Relaxed surfaces of NiRhSb2Te2 (P21)

Miller indices refer to the conventional cell with roughly a = 6.4 Å, b = 6.4 Å, c = 6.4 Å, beta = 90.1°. A slab's termination, or an adsorbate's site, needn't be the most stable one. Unless it was free, the lattice is the bulk crystal's, which may come from another functional.

A (100) slab (4 Ni, 4 Rh, 8 Sb and 8 Te atoms), relaxed in RPBE with the first 16 atoms held:
24
Lattice="6.4945 0 0 0 6.4986 0 0 0 25.722" pbc="T T F"
Te 3.815 2.299 5.908
Sb 0.474 1.054 5.999
Ni 4.774 0.055 6.916
Ni 1.549 3.206 6.921
Sb 5.61 4.064 7.447
Te 2.356 5.673 7.402
Te 5.788 0.824 9.129
Sb 2.545 2.42 9.14
Rh 1.723 0.014 9.995
Rh 4.948 3.263 9.971
Te 0.884 4.073 10.837
Sb 4.126 5.67 10.826
Sb 0.842 0.855 12.385
Te 4.086 2.393 12.402
Ni 1.672 3.242 13.224
Ni 4.941 6.491 13.207
Sb 5.784 4.111 14.023
Te 2.543 5.627 13.993
Te 5.579 0.778 15.713
Sb 2.353 2.409 15.662
Rh 1.548 6.423 16.219
Rh 4.789 3.273 16.254
Sb 3.792 5.52 17.192
Te 0.616 4.087 17.256

A (100) slab with C added as an adsorbate (1 C, 4 Ni, 4 Rh, 8 Sb and 8 Te atoms), relaxed in RPBE with the first 16 atoms held:
25
Lattice="6.4945 0 0 0 6.4986 0 0 0 25.722" pbc="T T F"
Te 0.604 4.089 5.946
Sb 3.784 5.526 6.009
Rh 4.775 3.274 6.949
Rh 1.533 6.433 6.973
Te 5.567 0.78 7.499
Sb 2.34 2.417 7.549
Sb 5.77 4.104 9.176
Te 2.527 5.643 9.193
Ni 1.672 3.242 9.998
Ni 4.941 6.491 10.015
Sb 0.842 0.855 10.837
Te 4.086 2.393 10.82
Te 0.884 4.073 12.385
Sb 4.126 5.67 12.396
Rh 1.723 0.014 13.227
Rh 4.948 3.263 13.251
Sb 2.579 2.38 13.937
Te 5.786 0.816 14.056
Sb 5.482 4.047 15.832
Te 2.467 5.843 15.775
Ni 2.506 3.334 16.233
Ni 4.903 0.044 16.335
C 0.777 2.854 16.378
Sb 0.53 0.997 17.493
Te 4.097 2.036 17.748

A (100) slab with C added as an adsorbate (1 C, 4 Ni, 4 Rh, 8 Sb and 8 Te atoms), relaxed in RPBE with the first 16 atoms held:
25
Lattice="6.4945 0 0 0 6.4986 0 0 0 25.722" pbc="T T F"
Te 0.604 4.089 5.946
Sb 3.784 5.526 6.009
Rh 4.775 3.274 6.949
Rh 1.533 6.433 6.973
Te 5.567 0.78 7.499
Sb 2.34 2.417 7.549
Sb 5.77 4.104 9.176
Te 2.527 5.643 9.193
Ni 1.672 3.242 9.998
Ni 4.941 6.491 10.015
Sb 0.842 0.855 10.837
Te 4.086 2.393 10.82
Te 0.884 4.073 12.385
Sb 4.126 5.67 12.396
Rh 1.723 0.014 13.227
Rh 4.948 3.263 13.251
Sb 2.555 2.405 13.982
Te 5.791 0.798 14.089
Te 2.457 5.629 15.683
Sb 5.595 4 15.778
Ni 1.657 3.301 16.191
Ni 4.868 6.448 16.359
C 1.613 1.893 17.236
Te 3.799 2.005 17.632
Sb 0.568 0.082 17.698

A (100) slab with C added as an adsorbate (1 C, 4 Ni, 4 Rh, 8 Sb and 8 Te atoms), relaxed in RPBE with the first 16 atoms held:
25
Lattice="6.4945 0 0 0 6.4986 0 0 0 25.722" pbc="T T F"
Te 0.604 4.089 5.946
Sb 3.784 5.526 6.009
Rh 4.775 3.274 6.949
Rh 1.533 6.433 6.973
Te 5.567 0.78 7.499
Sb 2.34 2.417 7.549
Sb 5.77 4.104 9.176
Te 2.527 5.643 9.193
Ni 1.672 3.242 9.998
Ni 4.941 6.491 10.015
Sb 0.842 0.855 10.837
Te 4.086 2.393 10.82
Te 0.884 4.073 12.385
Sb 4.126 5.67 12.396
Rh 1.723 0.014 13.227
Rh 4.948 3.263 13.251
Te 5.834 0.842 13.989
Sb 2.586 2.37 14.117
Te 2.296 5.62 15.725
Sb 5.722 4.178 15.756
C 5.48 0.094 16.042
Ni 3.839 0.948 16.443
Ni 1.65 3.182 16.378
Sb 0.615 0.972 17.315
Te 3.905 3.066 17.78

A (100) slab with C added as an adsorbate (1 C, 4 Ni, 4 Rh, 8 Sb and 8 Te atoms), relaxed in RPBE with the first 16 atoms held:
25
Lattice="6.4945 0 0 0 6.4986 0 0 0 25.722" pbc="T T F"
Te 3.815 2.299 5.908
Sb 0.474 1.054 5.999
Ni 4.774 0.055 6.916
Ni 1.549 3.206 6.921
Sb 5.61 4.064 7.447
Te 2.356 5.673 7.402
Te 5.788 0.824 9.129
Sb 2.545 2.42 9.14
Rh 1.723 0.014 9.995
Rh 4.948 3.263 9.971
Te 0.884 4.073 10.837
Sb 4.126 5.67 10.826
Sb 0.842 0.855 12.385
Te 4.086 2.393 12.402
Ni 1.672 3.242 13.224
Ni 4.941 6.491 13.207
Sb 5.787 4.129 14.031
Te 2.538 5.624 13.977
Te 5.56 0.804 15.725
Sb 2.419 2.536 15.701
Rh 4.853 3.334 16.303
Rh 1.539 0.078 16.731
Te 0.678 4.032 17.415
Sb 4.008 5.575 17.434
C 1.338 0.844 18.22

A (100) slab (4 Ni, 4 Rh, 8 Sb and 8 Te atoms), relaxed in RPBE with the first 16 atoms held:
24
Lattice="6.4945 0 0 0 6.4986 0 0 0 25.722" pbc="T T F"
Te 0.604 4.089 5.946
Sb 3.784 5.526 6.009
Rh 4.775 3.274 6.949
Rh 1.533 6.433 6.973
Te 5.567 0.78 7.499
Sb 2.34 2.417 7.549
Sb 5.77 4.104 9.176
Te 2.527 5.643 9.193
Ni 1.672 3.242 9.998
Ni 4.941 6.491 10.015
Sb 0.842 0.855 10.837
Te 4.086 2.393 10.82
Te 0.884 4.073 12.385
Sb 4.126 5.67 12.396
Rh 1.723 0.014 13.227
Rh 4.948 3.263 13.251
Te 5.792 0.844 14.033
Sb 2.567 2.41 14.032
Sb 5.619 4.07 15.765
Te 2.363 5.671 15.804
Ni 4.788 0.064 16.263
Ni 1.563 3.2 16.262
Sb 0.48 1.057 17.2
Te 3.816 2.291 17.277
